Relaxed crystal structures

V3Cr4 (R3m), relaxed in r2SCAN:
{"group": "R3m", "cell": {"a": 4.085, "c": 18.49}, "sites": [["V", "3a", 0, 0, 0], ["V", "3a", 0, 0, 0.1433], ["V", "3a", 0, 0, 0.427], ["Cr", "3a", 0, 0, 0.2849], ["Cr", "3a", 0, 0, 0.5722], ["Cr", "3a", 0, 0, 0.713], ["Cr", "3a", 0, 0, 0.8574]]}

V3Cr4 (R3m), no spin, relaxed in r2SCAN:
{"group": "R3m", "cell": {"a": 4.066, "c": 17.634}, "sites": [["V", "3a", 0, 0, 0], ["V", "3a", 0, 0, 0.1482], ["V", "3a", 0, 0, 0.4279], ["Cr", "3a", 0, 0, 0.2858], ["Cr", "3a", 0, 0, 0.5746], ["Cr", "3a", 0, 0, 0.7162], ["Cr", "3a", 0, 0, 0.8581]]}

V3Cr4 (R3m), relaxed in PBEsol:
{"group": "R3m", "cell": {"a": 4.048, "c": 17.465}, "sites": [["V", "3a", 0, 0, 0], ["V", "3a", 0, 0, 0.1477], ["V", "3a", 0, 0, 0.4284], ["Cr", "3a", 0, 0, 0.286], ["Cr", "3a", 0, 0, 0.5745], ["Cr", "3a", 0, 0, 0.716], ["Cr", "3a", 0, 0, 0.8583]]}

Fe3B4 (Immm), no spin, relaxed in r2SCAN:
{"group": "Immm", "cell": {"a": 2.958, "b": 2.928, "c": 12.125}, "sites": [["Fe", "2a", 0, 0, 0], ["Fe", "4j", 0.5, 0, 0.32], ["B", "4i", 0, 0, 0.4299], ["B", "4j", 0.5, 0, 0.1507]]}

V3B4 (Immm), no spin, relaxed in r2SCAN:
{"group": "Immm", "cell": {"a": 3.025, "b": 2.968, "c": 13.153}, "sites": [["V", "2a", 0, 0, 0], ["V", "4j", 0.5, 0, 0.3125], ["B", "4i", 0, 0, 0.4344], ["B", "4j", 0.5, 0, 0.1367]]}
